Relaxed crystal structures

Na2CoAlO4 (P2/m), relaxed in r2SCAN:
{"group": "P2/m", "cell": {"a": 4.959, "b": 2.872, "c": 5.496, "beta": 107.59}, "sites": [["Co", "1a", 0, 0, 0], ["Al", "1e", 0.5, 0.5, 0], ["Na", "1f", 0, 0.5, 0.5], ["Na", "1g", 0.5, 0, 0.5], ["O", "2m", 0.2733, 0, 0.808], ["O", "2n", 0.7666, 0.5, 0.8106]]}

Na2CoAlO4 (P2/m), relaxed in r2SCANh:
{"group": "P2/m", "cell": {"a": 4.941, "b": 2.861, "c": 5.483, "beta": 107.52}, "sites": [["Co", "1a", 0, 0, 0], ["Al", "1e", 0.5, 0.5, 0], ["Na", "1f", 0, 0.5, 0.5], ["Na", "1g", 0.5, 0, 0.5], ["O", "2m", 0.2727, 0, 0.8084], ["O", "2n", 0.767, 0.5, 0.8106]]}

Na2NiSiO4 (P2/m), relaxed in r2SCAN:
{"group": "P2/m", "cell": {"a": 5.101, "b": 2.858, "c": 5.475, "beta": 107.58}, "sites": [["Ni", "1a", 0, 0, 0], ["Si", "1e", 0.5, 0.5, 0], ["Na", "1f", 0, 0.5, 0.5], ["Na", "1g", 0.5, 0, 0.5], ["O", "2m", 0.2952, 0, 0.8088], ["O", "2n", 0.7259, 0.5, 0.8138]]}

Na2CoAlO4 (Imma), relaxed in r2SCAN:
{"group": "Imma", "cell": {"a": 5.847, "b": 5.98, "c": 8.364}, "sites": [["Co", "4a", 0, 0, 0], ["Al", "4c", 0.25, 0.25, 0.25], ["Na", "4b", 0, 0, 0.5], ["Na", "4d", 0.25, 0.25, 0.75], ["O", "8h", 0, 0.0364, 0.2353], ["O", "8i", 0.2165, 0.25, 0.0195]]}

Na2NiCoO4 (Imma), relaxed in r2SCAN:
{"group": "Imma", "cell": {"a": 5.908, "b": 5.904, "c": 8.589}, "sites": [["Co", "4a", 0, 0, 0], ["Ni", "4c", 0.25, 0.25, 0.25], ["Na", "4b", 0, 0, 0.5], ["Na", "4d", 0.25, 0.25, 0.75], ["O", "8h", 0, 0.0364, 0.2237], ["O", "8i", 0.2126, 0.25, 0.0063]]}

Na2NiAlO4 (Imma), relaxed in r2SCAN:
{"group": "Imma", "cell": {"a": 6.16, "b": 5.904, "c": 8.293}, "sites": [["Al", "4a", 0, 0, 0], ["Ni", "4c", 0.25, 0.25, 0.25], ["Na", "4b", 0, 0, 0.5], ["Na", "4d", 0.25, 0.25, 0.75], ["O", "8h", 0, 0.0239, 0.2288], ["O", "8i", 0.211, 0.25, 0.0169]]}

Na2NiCoO4 (C2/c), relaxed in r2SCAN:
{"group": "I2/a", "cell": {"a": 5.91, "b": 8.402, "c": 6.032, "beta": 91.93}, "sites": [["Co", "4a", 0, 0, 0], ["Na", "4b", 0, 0.5, 0], ["Ni", "4d", 0.25, 0.25, 0.25], ["Na", "4c", 0.25, 0.75, 0.25], ["O", "8f", 0.0302, 0.2296, 0.0152], ["O", "8f", 0.2584, 0.0153, 0.2096]]}

Na2CoAlO4 (R-3m), relaxed in r2SCAN:
{"group": "R-3m", "cell": {"a": 2.873, "c": 31.332}, "sites": [["Co", "3a", 0, 0, 0], ["Al", "3b", 0, 0, 0.5], ["Na", "6c", 0, 0, 0.2509], ["O", "6c", 0, 0, 0.1348], ["O", "6c", 0, 0, 0.3648]]}

Na2NiCoO4 (P2/m), relaxed in r2SCAN:
{"group": "P2/m", "cell": {"a": 5.127, "b": 2.87, "c": 5.481, "beta": 109.23}, "sites": [["Na", "1a", 0, 0, 0], ["Na", "1e", 0.5, 0.5, 0], ["Ni", "1f", 0, 0.5, 0.5], ["Co", "1g", 0.5, 0, 0.5], ["O", "2m", 0.2359, 0, 0.6808], ["O", "2n", 0.2831, 0.5, 0.2973]]}

Na2NiCoO4 (P2/c), relaxed in r2SCAN:
{"group": "P2/c", "cell": {"a": 5.418, "b": 5.914, "c": 4.971, "beta": 107.38}, "sites": [["Ni", "2e", 0, 0.1295, 0.25], ["Co", "2e", 0, 0.6223, 0.25], ["Na", "2f", 0.5, 0.3766, 0.25], ["Na", "2f", 0.5, 0.8723, 0.25], ["O", "4g", 0.8098, 0.1346, 0.5133], ["O", "4g", 0.806, 0.6149, 0.5169]]}

Na2CoAlO4 (P2/c), relaxed in r2SCAN:
{"group": "P2/c", "cell": {"a": 5.491, "b": 5.73, "c": 4.971, "beta": 107.49}, "sites": [["Co", "2e", 0, 0.1255, 0.25], ["Al", "2e", 0, 0.625, 0.25], ["Na", "2f", 0.5, 0.3714, 0.25], ["Na", "2f", 0.5, 0.8776, 0.25], ["O", "4g", 0.8105, 0.1266, 0.5218], ["O", "4g", 0.808, 0.6217, 0.5175]]}

Na2CoAlO4 (Pc), relaxed in r2SCAN:
{"group": "Pn", "cell": {"a": 6.952, "b": 5.582, "c": 5.288, "beta": 89.56}, "sites": [["Co", "2a", 0.126, 0.8152, 0], ["Al", "2a", 0.3714, 0.3111, 0.0016], ["Na", "2a", 0.1187, 0.1785, 0.4891], ["Na", "2a", 0.3737, 0.6739, 0.4876], ["O", "2a", 0.08, 0.7956, 0.3477], ["O", "2a", 0.4107, 0.2943, 0.3304], ["O", "2a", 0.1647, 0.139, 0.9302], ["O", "2a", 0.3326, 0.6152, 0.9209]]}
